Relaxed structures: Cmc21 MoP2(010) on Cmcm CrB(111)

2 cells of MoP2(010) on 2 of CrB(111), with [001] along [11-2]; the film is strained by +3.6% and +1.3% in the plane and −0.9% along its normal. The learned potential PET-MAD placed the film on the substrate, for up to three pairs of terminations. DFT then relaxed up to 6 Å on each side of the interface, with the rest of the substrate held and the rest of the film rigid, and the same atoms of each slab alone.

The interface (24 B, 24 Cr, 12 Mo and 24 P atoms), relaxed in r2SCAN+rVV10:
84
Lattice="3.0755 4.0279 0 -5.1316 4.0279 0 0 0 40.32" pbc="T T F"
B -3.604 3.335 6.536
B 0.5 3.335 6.536
Cr -1.593 3.879 6.85
Cr 2.511 3.879 6.85
B -0.546 2.048 7.005
B -1.574 6.075 7.005
Cr -3.633 5.415 7.134
Cr 0.471 5.415 7.134
B -1.531 2.691 8.495
B -2.559 6.719 8.495
Cr -3.611 3.324 8.691
Cr 0.493 3.324 8.691
Cr -0.52 0.855 9.015
Cr -1.548 4.883 9.015
B -3.608 5.503 9.211
B 0.495 5.503 9.211
B 0.503 2.188 10.467
B -0.525 6.216 10.467
Cr -1.549 2.796 10.626
Cr -2.577 6.824 10.626
Cr -3.605 4.368 11.026
Cr 0.499 4.368 11.026
B -0.525 0.946 11.186
B -1.553 4.973 11.186
B -1.548 1.667 12.437
B -2.577 5.695 12.437
Cr 0.503 2.273 12.596
Cr -0.525 6.301 12.596
Cr -1.548 3.857 13.021
Cr 2.549 3.855 13.02
B -3.6 4.448 13.17
B 0.499 4.463 13.171
B 0.505 1.141 14.406
B -0.512 5.182 14.44
Cr -1.539 1.748 14.596
Cr -2.573 5.772 14.593
Cr -3.584 3.331 14.996
Cr 0.518 3.317 14.953
B -1.546 3.934 15.163
B 2.551 3.939 15.154
Cr 0.55 1.208 16.508
B -2.565 4.64 16.459
B 1.57 4.653 16.535
Cr -0.474 5.259 16.542
Cr -1.492 2.815 16.942
Cr -2.553 6.824 16.852
B 0.543 3.412 17.023
B -3.651 3.328 17.184
P 0.187 2.273 18.541
P -2.273 4.333 18.482
Mo -4.51 4.072 19.521
Mo -2.007 2.123 19.652
P 1.252 3.647 19.837
P -1.304 5.668 19.855
P -0.333 1.564 21.359
P -2.898 3.599 21.375
Mo -0.454 4.106 21.618
Mo -3.017 6.117 21.593
P 1.764 4.295 22.798
P -0.804 6.316 22.801
P -1.056 3.307 23.911
P -3.622 5.321 23.911
Mo -0.699 1.077 25.081
Mo -3.265 3.091 25.081
P -0.067 4.587 25.364
P -2.633 6.601 25.364
P -1.603 2.574 26.87
P -4.169 4.588 26.87
Mo 0.839 3.093 27.155
Mo -1.727 5.107 27.155
P 0.484 5.321 28.323
P -2.081 7.335 28.323
P 0.218 2.28 29.445
P -2.348 4.294 29.445
Mo -1.988 2.096 30.62
Mo -4.554 4.11 30.62
P 1.206 3.597 30.852
P -1.359 5.611 30.852
P -0.34 1.577 32.493
P -2.906 3.591 32.493
Mo -0.439 4.124 32.542
Mo -3.005 6.138 32.542
P 1.688 4.202 33.829
P -0.878 6.216 33.829

The strained slab of Cmc21 MoP2(010) alone (12 Mo and 24 P atoms), relaxed in r2SCAN+rVV10:
36
Lattice="3.0755 4.0279 0 -5.1316 4.0279 0 0 0 28.8" pbc="T T F"
P 0.194 2.186 6.7
P -2.371 4.2 6.7
Mo -1.947 2.094 7.921
Mo -4.513 4.108 7.921
P 1.229 3.566 8.065
P -1.337 5.58 8.065
P -0.31 1.549 9.664
P -2.876 3.563 9.664
Mo -0.423 4.089 9.873
Mo -2.989 6.103 9.873
P 1.787 4.279 11.079
P -0.779 6.293 11.079
P -1.03 3.296 12.191
P -3.595 5.31 12.191
Mo -0.672 1.066 13.361
Mo -3.238 3.08 13.361
P -0.04 4.575 13.644
P -2.606 6.589 13.644
P -1.577 2.562 15.15
P -4.142 4.576 15.15
Mo 0.866 3.082 15.435
Mo -1.7 5.096 15.435
P 0.511 5.31 16.603
P -2.054 7.324 16.603
P 0.245 2.269 17.725
P -2.321 4.283 17.725
Mo -1.961 2.085 18.9
Mo -4.527 4.099 18.9
P 1.233 3.586 19.132
P -1.333 5.599 19.132
P -0.313 1.566 20.773
P -2.879 3.58 20.773
Mo -0.412 4.112 20.822
Mo -2.978 6.126 20.822
P 1.715 4.19 22.109
P -0.851 6.204 22.109
